Relaxed structures from a DFT study of a vacancy of As in AlAs (F-43m)

They can include metastable forms and reference structures, such as a clean host or a free molecule. Learned potentials proposed many of the starting structures, and made any amorphous part.

A periodic cell (Al128As127, charge +3), relaxed in HSE06:
255
Lattice="-11.3653 11.3653 11.3653 11.3653 -11.3653 11.3653 11.3653 11.3653 -11.3653" pbc="T T T"
As 9.912 9.913 -7.147
Al 8.48 8.481 -5.669
Al 14.195 8.459 -5.694
Al 8.458 14.195 -5.694
Al 11.007 11.007 -5.324
As 7.104 4.262 -4.264
As 4.262 7.104 -4.264
As 9.943 7.098 -4.26
As 15.631 7.097 -4.258
As 7.098 9.943 -4.26
As 7.096 15.631 -4.258
Al 8.516 5.674 -2.834
Al 14.204 5.671 -2.84
Al 5.673 8.516 -2.834
Al 11.351 8.481 -2.798
Al 8.48 11.352 -2.798
Al 5.671 14.205 -2.84
As 12.785 1.42 -1.42
As 4.265 4.266 -1.427
As 9.946 4.262 -1.421
As 15.627 4.26 -1.419
As 7.101 7.101 -1.418
As 12.796 7.088 -1.405
As 4.262 9.947 -1.421
As 9.943 9.943 -1.416
As 1.42 12.786 -1.42
As 7.088 12.797 -1.405
As 4.259 15.627 -1.419
Al 2.83 2.83 -0.065
Al 17.036 0.002 -0.001
Al 8.535 2.839 -0.001
Al 14.2 2.842 -0.002
Al 19.845 2.855 -0.043
Al 5.682 5.682 0
Al 11.361 5.673 0.01
Al 2.839 8.536 -0.001
Al 8.516 8.516 0.009
Al 14.204 8.523 0.012
Al 5.672 11.361 0.01
Al 11.353 11.353 0.029
Al 2.842 14.2 -0.002
Al 8.522 14.205 0.012
Al 0.001 17.036 -0.001
Al 2.854 19.846 -0.043
As 12.784 -1.419 1.423
As 9.952 1.422 1.417
As 15.619 1.419 1.417
As 21.277 1.377 1.389
As 4.293 1.464 1.389
As 1.464 4.294 1.389
As 7.109 4.266 1.417
As 12.787 4.26 1.423
As 18.463 4.263 1.419
As 4.265 7.11 1.417
As 9.946 7.104 1.421
As 7.104 9.947 1.421
As 12.787 9.941 1.429
As 1.421 9.952 1.417
As -1.419 12.785 1.423
As 4.259 12.787 1.423
As 9.94 12.787 1.429
As 1.419 15.619 1.417
As 4.263 18.464 1.419
As 1.377 21.278 1.389
Al 3.199 -0.358 2.483
Al -0.358 3.199 2.483
Al 17.036 -2.843 2.843
Al 8.553 -0.012 2.829
Al 14.201 0.001 2.843
Al 11.37 2.84 2.843
Al 17.018 2.853 2.829
Al 8.535 5.684 2.843
Al 14.2 5.685 2.841
Al 5.683 8.535 2.843
Al 11.364 8.521 2.848
Al -0.013 8.553 2.829
Al 2.84 11.37 2.843
Al 8.521 11.364 2.848
Al 0.001 14.201 2.843
Al 5.685 14.2 2.841
Al -2.843 17.036 2.843
Al 2.853 17.019 2.829
Al 19.824 0.011 2.853
Al 5.747 2.83 2.853
Al 2.83 5.748 2.853
Al 0.011 19.824 2.853
As 4.293 4.294 4.219
As 12.785 -4.262 4.262
As 4.293 -1.453 4.306
As 9.952 -1.425 4.263
As 15.619 -1.425 4.261
As 7.145 1.421 4.262
As 12.785 1.42 4.262
As 18.426 1.421 4.262
As -1.453 4.294 4.306
As 9.952 4.266 4.261
As 15.619 4.266 4.263
As 1.42 7.145 4.262
As 7.118 7.118 4.251
As 12.785 7.103 4.262
As 9.946 9.947 4.261
As -1.425 9.952 4.263
As 4.265 9.952 4.261
As -4.262 12.786 4.262
As 1.42 12.786 4.262
As 7.103 12.786 4.262
As -1.425 15.619 4.261
As 4.265 15.619 4.263
As 1.42 18.426 4.262
Al 8.535 -2.843 5.681
Al 14.2 -2.844 5.684
Al 5.747 0.011 5.672
Al 11.37 0.001 5.682
Al 17.018 -0.012 5.695
Al 14.201 2.84 5.682
Al 8.553 2.853 5.695
Al 0.011 5.748 5.671
Al 5.726 5.726 5.696
Al 11.371 5.685 5.684
Al 17.036 5.684 5.681
Al -2.843 8.535 5.681
Al 8.533 8.533 5.687
Al 14.207 8.521 5.677
Al 2.853 8.553 5.695
Al 0.001 11.37 5.682
Al 5.685 11.371 5.684
Al -2.844 14.2 5.684
Al 2.84 14.201 5.682
Al 8.521 14.207 5.677
Al -0.013 17.019 5.695
Al 5.683 17.036 5.681
Al 3.199 3.199 6.041
As 7.104 -7.106 7.104
As 9.946 -4.263 7.104
As 1.464 -1.453 7.135
As 7.109 -1.425 7.107
As 12.787 -1.419 7.101
As 4.293 1.377 7.135
As 9.952 1.419 7.107
As 15.619 1.422 7.107
As -1.453 1.464 7.136
As 1.377 4.294 7.136
As 7.108 4.263 7.105
As 12.784 4.26 7.101
As -7.106 7.104 7.104
As -1.425 7.109 7.107
As 4.263 7.108 7.105
As 9.944 7.102 7.101
As -4.263 9.947 7.104
As 7.102 9.944 7.101
As 12.784 9.941 7.096
As 1.419 9.952 7.107
As -1.419 12.787 7.101
As 4.259 12.785 7.101
As 9.94 12.785 7.096
As 1.421 15.619 7.107
Al 8.516 -5.675 8.515
Al 14.204 -5.681 8.512
Al 5.682 -2.841 8.524
Al 11.361 -2.832 8.514
Al 8.535 0.001 8.525
Al 14.2 -0.001 8.527
Al 11.371 2.842 8.527
Al -2.841 5.682 8.524
Al 8.532 5.69 8.532
Al 14.21 5.673 8.514
Al -5.676 8.516 8.515
Al 0.001 8.535 8.525
Al 5.69 8.533 8.532
Al 11.366 8.523 8.512
Al -2.832 11.361 8.514
Al 2.842 11.371 8.527
Al 8.522 11.367 8.512
Al -5.682 14.205 8.512
Al -0.001 14.2 8.527
Al 5.672 14.211 8.514
Al 2.83 0.011 8.589
Al 0.011 2.83 8.589
Al 5.725 2.855 8.568
Al 2.854 5.726 8.567
As 9.943 -7.102 9.94
As 7.101 -4.26 9.943
As 12.796 -4.247 9.93
As 9.946 -1.421 9.946
As 4.263 4.263 9.95
As 9.944 4.259 9.944
As -4.26 7.101 9.943
As 7.105 7.105 9.947
As 12.775 7.088 9.93
As -7.102 9.943 9.94
As -1.421 9.947 9.946
As 4.259 9.944 9.944
As 9.94 9.941 9.938
As -4.247 12.797 9.93
As 7.088 12.775 9.93
As 4.265 -1.425 9.951
As 1.42 1.421 9.987
As 7.118 1.41 9.96
As -1.425 4.266 9.951
As 1.409 7.118 9.96
Al 11.351 -5.639 11.322
Al -5.64 11.352 11.322
Al 5.673 -5.675 11.358
Al 8.516 -2.833 11.358
Al 5.683 0.002 11.377
Al 11.364 0.006 11.363
Al 8.533 2.845 11.375
Al 2.853 2.853 11.395
Al -5.676 5.674 11.358
Al 0.001 5.684 11.377
Al 5.69 5.69 11.374
Al -2.833 8.516 11.358
Al 2.845 8.534 11.375
Al 8.524 8.524 11.366
Al 0.006 11.364 11.363
As 4.262 -4.263 12.788
As 9.943 -4.257 12.785
As 7.104 -1.421 12.788
As 4.265 1.419 12.794
As -4.263 4.262 12.788
As 1.419 4.266 12.794
As 7.102 4.26 12.786
As -1.421 7.104 12.788
As 4.259 7.102 12.786
As 9.94 7.097 12.782
As -4.258 9.943 12.785
As 7.096 9.941 12.782
Al 8.48 -5.639 14.193
Al 5.672 -2.832 14.203
Al 2.84 0.001 14.212
Al 8.521 0.006 14.206
Al 0.001 2.84 14.212
Al 5.685 2.842 14.213
Al -2.832 5.673 14.203
Al 2.842 5.685 14.213
Al -5.64 8.481 14.193
Al 0.006 8.521 14.206
As 7.088 -4.247 15.638
As 4.259 -1.419 15.629
As 1.42 1.421 15.627
As -1.419 4.26 15.629
As 4.259 4.26 15.626
As -4.247 7.088 15.638
As 7.088 7.088 15.617
Al 0.001 0.001 17.043
Al 5.685 -0.001 17.042
Al 2.84 2.84 17.043
Al -0.001 5.685 17.042
Al 5.673 5.673 17.052
As 4.265 1.422 18.461
As 1.421 4.266 18.461
Al 2.853 -0.012 19.86
Al -0.013 2.853 19.86
As 1.42 1.421 21.268
Al 0.011 0.011 22.666

A periodic cell (Al128As127, charge +1), relaxed in r2SCAN:
255
Lattice="-11.3575 11.3575 11.3575 11.3575 -11.3575 11.3575 11.3575 11.3575 -11.3575" pbc="T T T"
As 12.773 9.936 -9.938
Al 11.355 8.516 -8.517
Al 8.52 11.355 -8.515
As 7.097 7.096 -7.097
As 12.778 7.099 -7.097
As 9.936 9.931 -7.092
As 7.101 12.776 -7.097
Al 5.678 5.678 -5.677
Al 11.356 5.677 -5.68
Al 8.516 8.509 -5.67
Al 5.68 11.358 -5.679
Al 11.355 11.356 -5.677
As 12.777 4.259 -4.258
As 4.26 7.097 -4.258
As 7.097 9.936 -4.257
As 9.938 7.082 -4.243
Al 5.694 2.847 -2.823
Al 17.038 2.839 -2.839
Al 2.84 5.678 -2.839
Al 8.51 5.662 -2.823
Al 14.198 5.68 -2.84
Al 5.678 8.516 -2.839
Al 11.356 8.519 -2.838
Al 2.838 11.358 -2.839
Al 8.516 11.359 -2.84
Al 5.67 14.198 -2.848
As 7.129 1.407 -1.387
As 12.747 1.433 -1.389
As 18.458 1.42 -1.421
As 9.95 4.226 -1.387
As 4.26 4.254 -1.415
As 15.616 4.26 -1.421
As 1.42 7.097 -1.421
As 7.103 7.096 -1.415
As 12.777 7.097 -1.42
As 4.26 9.936 -1.421
As 9.938 9.94 -1.42
As 1.42 12.777 -1.417
As 7.092 12.778 -1.426
As 4.257 15.617 -1.421
As 1.419 18.454 -1.422
Al 5.666 0.001 0
Al 11.322 0.036 0.035
Al 17.044 0 0.001
Al 2.83 2.838 0.001
Al 8.559 2.797 0.043
Al 14.209 2.839 0.001
Al 5.694 5.662 -0.007
Al 11.356 5.689 0
Al 2.847 8.51 -0.001
Al 8.518 8.525 0.001
Al 0.002 11.355 0.002
Al 5.677 11.359 -0.001
Al 2.84 14.198 0.002
Al 8.515 14.194 -0.002
Al 0.001 17.037 0.002
As 7.128 -1.389 1.406
As 12.747 -1.389 1.433
As 18.458 -1.421 1.42
As -1.42 1.419 1.42
As 4.253 1.419 1.42
As 15.622 1.419 1.42
As 7.129 4.227 1.433
As 12.746 4.228 1.406
As 1.416 4.26 1.42
As -1.42 7.099 1.42
As 4.273 7.083 1.42
As 9.937 7.102 1.42
As 15.601 7.083 1.419
As 1.425 9.932 1.419
As 7.097 9.94 1.42
As -1.42 12.777 1.42
As 4.258 12.777 1.42
As 1.425 15.622 1.421
As 7.096 15.614 1.419
As -1.42 18.455 1.42
Al 5.693 -2.824 2.847
Al 17.037 -2.839 2.839
Al 2.83 0 2.839
Al 8.553 0.038 2.803
Al 14.208 0.001 2.839
Al -0.003 2.842 2.842
Al 5.666 2.839 2.839
Al 11.316 2.799 2.797
Al 17.044 2.839 2.839
Al -2.838 5.68 2.841
Al 2.837 5.678 2.839
Al 8.518 5.689 2.839
Al 14.181 5.662 2.847
Al 0.001 8.517 2.838
Al 5.679 8.519 2.839
Al 11.356 8.525 2.838
Al 2.84 11.356 2.838
Al 8.515 11.359 2.842
Al 0.002 14.199 2.837
Al 5.677 14.195 2.841
Al 2.846 17.044 2.841
As 9.95 -1.388 4.227
As 7.127 1.433 4.229
As 12.745 1.407 4.226
As 9.925 4.227 4.226
As 12.777 -4.258 4.26
As 4.26 -1.415 4.254
As 15.616 -1.421 4.26
As 1.416 1.42 4.26
As -1.419 4.265 4.265
As 4.258 4.26 4.26
As 15.614 4.254 4.254
As -4.261 7.097 4.26
As 1.419 7.1 4.261
As 7.097 7.097 4.26
As 12.772 7.096 4.254
As -1.421 9.937 4.257
As 4.257 9.937 4.261
As 9.937 9.94 4.26
As 1.42 12.777 4.257
As 7.092 12.776 4.265
As -1.42 15.617 4.257
As 4.26 15.618 4.26
Al 5.678 -5.678 5.678
Al 11.356 -5.68 5.678
Al 2.84 -2.84 5.679
Al 8.51 -2.824 5.663
Al 14.198 -2.841 5.68
Al 5.693 -0.008 5.663
Al 11.356 0.001 5.689
Al -2.838 2.841 5.68
Al 2.837 2.839 5.678
Al 8.518 2.839 5.689
Al 14.18 2.847 5.662
Al -5.68 5.678 5.679
Al 0 5.687 5.687
Al 5.677 5.68 5.68
Al 11.364 5.662 5.662
Al -2.84 8.519 5.678
Al 2.839 8.518 5.68
Al 8.518 8.519 5.678
Al 14.196 8.516 5.678
Al -5.679 11.358 5.678
Al -0.001 11.358 5.672
Al 5.671 11.356 5.686
Al -2.839 14.196 5.672
Al 2.838 14.196 5.678
Al 8.516 14.195 5.679
As 7.097 -7.097 7.097
As 12.778 -7.098 7.1
As 4.26 -4.258 7.097
As 9.938 -4.244 7.083
As 1.42 -1.421 7.097
As 7.102 -1.415 7.096
As 12.777 -1.42 7.097
As -1.42 1.419 7.099
As 4.273 1.42 7.084
As 9.937 1.419 7.102
As 15.601 1.419 7.083
As -4.261 4.26 7.097
As 1.419 4.261 7.1
As 7.097 4.259 7.097
As 12.772 4.254 7.096
As -1.421 7.114 7.114
As 4.257 7.1 7.1
As 9.937 7.082 7.083
As 15.615 7.097 7.097
As -4.26 9.937 7.1
As 1.415 9.943 7.101
As 7.097 9.937 7.1
As -7.084 12.777 7.114
As -1.42 12.777 7.094
As 4.244 12.777 7.113
As -4.255 15.611 7.101
Al 11.355 -8.517 8.517
Al 8.516 -5.671 8.51
Al 5.678 -2.839 8.517
Al 11.356 -2.838 8.519
Al 2.846 -0.002 8.51
Al 8.518 0.001 8.525
Al 0 2.837 8.518
Al 5.679 2.839 8.519
Al 11.356 2.838 8.525
Al -2.84 5.678 8.519
Al 2.839 5.68 8.518
Al 8.518 5.678 8.519
Al 14.196 5.678 8.517
Al -5.681 8.517 8.517
Al 0.007 8.533 8.534
Al 5.678 8.518 8.518
Al 11.358 8.509 8.51
Al 2.824 11.349 8.533
Al -8.52 11.358 8.519
Al -2.84 11.358 8.508
Al 8.52 11.356 8.517
Al -0.001 14.197 8.508
As 12.774 -9.939 9.936
As 9.936 -7.092 9.931
As 7.097 -4.257 9.936
As 4.26 -1.421 9.936
As 9.938 -1.421 9.94
As 1.425 1.418 9.932
As 7.097 1.42 9.94
As -1.421 4.257 9.937
As 4.257 4.26 9.937
As 9.937 4.26 9.94
As -4.26 7.099 9.937
As 1.414 7.101 9.943
As 7.097 7.099 9.937
As -7.099 9.937 9.937
As 4.257 9.942 9.943
As 9.938 9.931 9.931
As -1.433 9.969 9.969
Al 2.824 8.533 11.35
Al 8.52 -8.516 11.355
Al 5.68 -5.679 11.358
Al 11.355 -5.677 11.356
Al 2.838 -2.839 11.358
Al 8.516 -2.84 11.359
Al 0.002 0.002 11.355
Al 5.677 -0.001 11.359
Al 2.84 2.838 11.356
Al 8.515 2.841 11.36
Al -5.679 5.677 11.358
Al -0.001 5.671 11.358
Al 5.671 5.686 11.356
Al -8.521 8.518 11.358
Al -2.839 8.507 11.358
Al 8.52 8.516 11.356
Al 11.354 11.355 11.355
As 7.101 -7.097 12.777
As 1.42 -1.418 12.777
As 7.092 -1.426 12.778
As -1.42 1.42 12.777
As 4.258 1.42 12.777
As 1.421 4.257 12.778
As 7.092 4.265 12.776
As -7.085 7.113 12.777
As -1.42 7.094 12.777
As 4.244 7.113 12.778
Al 5.67 -2.847 14.198
Al 2.84 0.001 14.198
Al 8.515 -0.002 14.195
Al 0.002 2.837 14.199
Al 5.677 2.841 14.195
Al -2.839 5.671 14.196
Al 2.838 5.678 14.196
Al 8.516 5.679 14.195
Al -0.001 8.507 14.196
As 4.257 -1.421 15.617
As 1.425 1.42 15.623
As 7.096 1.419 15.614
As -1.42 4.257 15.617
As 4.26 4.26 15.618
As -4.255 7.101 15.611
Al 0.001 0.001 17.037
Al 2.847 2.841 17.044
As 1.419 -1.422 18.454
As -1.42 1.419 18.455

A periodic cell (Al128As127, charge +1), relaxed in HSE06:
255
Lattice="-11.3653 11.3653 11.3653 11.3653 -11.3653 11.3653 11.3653 11.3653 -11.3653" pbc="T T T"
Al 11.398 8.557 -8.557
As 12.801 7.134 -7.134
As 9.976 9.96 -7.134
As 7.104 12.787 -7.102
Al 5.683 5.683 -5.683
Al 11.358 5.699 -5.699
Al 8.54 8.517 -5.698
Al 5.681 11.365 -5.683
As 7.104 4.263 -4.263
As 12.786 4.277 -4.277
As 4.263 7.103 -4.263
As 9.949 7.108 -4.265
As 7.118 9.945 -4.277
As 4.262 12.788 -4.26
Al 5.683 2.843 -2.842
Al 11.364 2.849 -2.849
Al 17.049 2.841 -2.841
Al 2.84 5.684 -2.841
Al 8.524 5.683 -2.843
Al 14.206 5.683 -2.84
Al 5.69 8.523 -2.849
Al 11.365 8.525 -2.834
Al 2.842 11.364 -2.842
Al 8.524 11.365 -2.84
Al 5.681 14.209 -2.841
Al 2.847 17.067 -2.822
As 1.435 1.389 -1.389
As 7.103 1.422 -1.421
As 12.784 1.427 -1.427
As 18.471 1.415 -1.415
As 4.263 4.262 -1.421
As 9.943 4.263 -1.422
As 15.629 4.261 -1.421
As 1.421 7.106 -1.421
As 7.104 7.103 -1.422
As 12.786 7.102 -1.418
As 4.268 9.944 -1.427
As 9.943 9.945 -1.418
As 1.419 12.784 -1.422
As 7.101 12.788 -1.421
As 4.256 15.631 -1.415
As 1.407 18.505 -1.385
Al 0.046 -0.042 0.041
Al 5.693 0 0
Al 11.367 0.003 -0.002
Al 17.04 0 0.001
Al 8.524 2.841 0.001
Al 14.205 2.842 -0.001
Al 2.841 2.852 0.001
Al 0 5.69 0.001
Al 5.682 5.684 0.001
Al 11.363 5.682 0.002
Al 2.843 8.526 -0.002
Al 8.522 8.523 0.002
Al 5.683 11.364 -0.001
Al 2.84 14.199 0.001
Al 0.001 17.037 0
As 7.107 -1.421 1.421
As 12.785 -1.42 1.421
As 18.463 -1.421 1.421
As -1.386 1.386 1.434
As 4.229 1.387 1.407
As 9.946 1.422 1.42
As 15.624 1.422 1.422
As 7.087 4.246 1.421
As 1.42 4.266 1.421
As 12.785 4.262 1.421
As -1.422 7.106 1.422
As 4.263 7.106 1.42
As 9.938 7.097 1.422
As 1.42 9.945 1.421
As 7.103 9.945 1.421
As 4.263 12.784 1.422
As 1.42 15.623 1.421
As -1.39 18.5 1.406
Al 5.692 -2.841 2.841
Al 11.367 -2.844 2.844
Al 17.04 -2.841 2.841
Al 2.795 -0.047 2.791
Al 8.53 -0.001 2.841
Al 14.203 0.003 2.844
Al 19.878 0 2.84
Al 5.664 2.824 2.848
Al 11.366 2.843 2.843
Al 17.047 2.841 2.841
Al 0.001 2.852 2.841
Al -2.841 5.683 2.841
Al 2.84 5.69 2.841
Al 8.515 5.674 2.842
Al 14.208 5.682 2.84
Al -0.003 8.527 2.844
Al 5.683 8.525 2.843
Al 11.362 8.521 2.839
Al -2.843 11.364 2.843
Al 2.844 11.363 2.844
Al 8.522 11.367 2.84
Al 0 14.199 2.841
Al 5.682 14.206 2.841
Al 2.841 17.037 2.84
Al -2.826 17.064 2.849
As 4.227 -1.434 4.227
As 1.408 1.385 4.226
As 7.102 -4.263 4.263
As 12.784 -4.268 4.269
As 18.471 -4.257 4.257
As 9.946 -1.421 4.263
As 15.624 -1.42 4.263
As 7.1 1.415 4.257
As 12.786 1.428 4.269
As -1.422 4.261 4.263
As 4.256 4.259 4.257
As 9.942 4.261 4.263
As 15.628 4.263 4.264
As -4.264 7.102 4.264
As 1.419 7.106 4.263
As 7.101 7.102 4.263
As 12.785 7.102 4.26
As -1.428 9.944 4.269
As 4.268 9.946 4.269
As 9.943 9.944 4.26
As -4.261 12.788 4.263
As 1.421 12.784 4.263
As 7.104 12.787 4.264
As -1.416 15.63 4.257
As 4.262 15.628 4.263
Al 5.683 -5.683 5.684
Al 11.364 -5.691 5.691
Al 2.841 -2.84 5.694
Al 8.524 -2.84 5.682
Al 14.204 -2.843 5.684
Al 0.001 0 5.694
Al 5.663 0.007 5.664
Al 11.366 0.002 5.684
Al -2.843 2.843 5.684
Al 2.847 2.823 5.664
Al 8.522 2.841 5.682
Al 14.207 2.851 5.692
Al -5.684 5.683 5.685
Al 0 5.684 5.682
Al 5.681 5.681 5.682
Al 11.365 5.683 5.682
Al -2.851 8.523 5.692
Al 2.842 8.525 5.684
Al 8.524 8.525 5.682
Al -5.683 11.365 5.682
Al -0.002 11.364 5.684
Al 5.691 11.366 5.692
Al -2.841 14.208 5.682
Al 2.84 14.206 5.682
As 7.104 -7.105 7.105
As 12.786 -7.119 7.119
As 4.262 -4.263 7.103
As 9.943 -4.264 7.105
As 1.42 -1.421 7.108
As 7.086 -1.42 7.087
As 12.785 -1.421 7.104
As -1.422 1.421 7.103
As 4.256 1.415 7.1
As 9.942 1.422 7.102
As 1.42 4.245 7.087
As -4.264 4.263 7.105
As 7.101 4.261 7.102
As 12.785 4.279 7.121
As -7.109 7.109 7.107
As -1.423 7.102 7.105
As 4.262 7.101 7.102
As 9.944 7.103 7.104
As -4.279 9.945 7.12
As 1.42 9.945 7.104
As 7.119 9.945 7.12
As -7.103 12.787 7.104
As -1.422 12.788 7.102
As 4.263 12.787 7.105
Al 11.358 -8.541 8.541
Al 8.524 -5.684 8.525
Al 5.682 -2.84 8.525
Al 11.363 -2.84 8.523
Al 2.84 0 8.531
Al 8.514 0.001 8.515
Al 0 2.841 8.525
Al 5.681 2.841 8.522
Al 11.365 2.841 8.525
Al -2.844 5.683 8.525
Al 2.842 5.674 8.515
Al 8.522 5.682 8.523
Al -5.701 8.518 8.543
Al 0.001 8.523 8.523
Al 5.681 8.525 8.525
Al 11.366 8.524 8.514
Al -2.841 11.365 8.525
Al 2.839 11.367 8.523
Al 8.542 11.372 8.542
As 9.949 -7.106 9.95
As 7.104 -4.264 9.944
As 4.263 -1.421 9.947
As 9.937 -1.419 9.938
As 1.419 1.422 9.947
As 7.101 1.422 9.943
As -1.423 4.263 9.944
As 4.262 4.261 9.943
As 9.943 4.263 9.944
As 1.421 7.097 9.938
As 7.104 7.103 9.944
As -1.419 9.945 9.944
As 4.259 9.944 9.944
As -4.266 7.109 9.95
As 9.979 9.931 9.979
As -7.138 9.959 9.979
Al 8.542 -8.542 11.359
Al 5.691 -5.692 11.364
Al 2.844 -2.844 11.368
Al 8.522 -2.84 11.364
Al -0.003 0.003 11.368
Al 5.683 0.001 11.367
Al 11.362 -0.003 11.363
Al 2.842 2.842 11.367
Al 8.524 2.84 11.366
Al -2.851 2.851 11.365
Al -5.702 5.701 11.359
Al 0.001 5.682 11.364
Al 5.681 5.683 11.366
Al -2.835 8.525 11.366
Al 2.838 8.521 11.363
Al 8.512 8.526 11.366
Al -8.572 8.575 11.414
As 7.119 -7.12 12.786
As 4.268 -4.269 12.785
As 1.42 -1.421 12.786
As 7.103 -1.421 12.786
As -1.428 1.427 12.785
As 4.268 1.427 12.787
As 9.943 1.418 12.785
As -4.279 4.279 12.786
As 1.42 4.262 12.786
As 7.118 4.278 12.786
As -7.139 7.138 12.799
As -1.419 7.102 12.787
As 4.259 7.102 12.785
Al 5.683 -2.843 14.205
Al 2.843 0.003 14.204
Al -0.002 2.843 14.205
Al 5.69 2.85 14.208
Al -2.841 5.683 14.206
Al 2.839 5.682 14.208
As 4.263 -1.42 15.625
As 1.421 1.422 15.625
As -1.422 4.261 15.629
As 4.263 4.263 15.628
Al 2.84 -2.841 17.041
Al 0 -0.001 17.041
Al -2.841 2.841 17.05
Al 2.84 2.841 17.047
As 1.42 -1.42 18.464
As -1.416 1.416 18.472
Al 2.841 -0.001 19.878
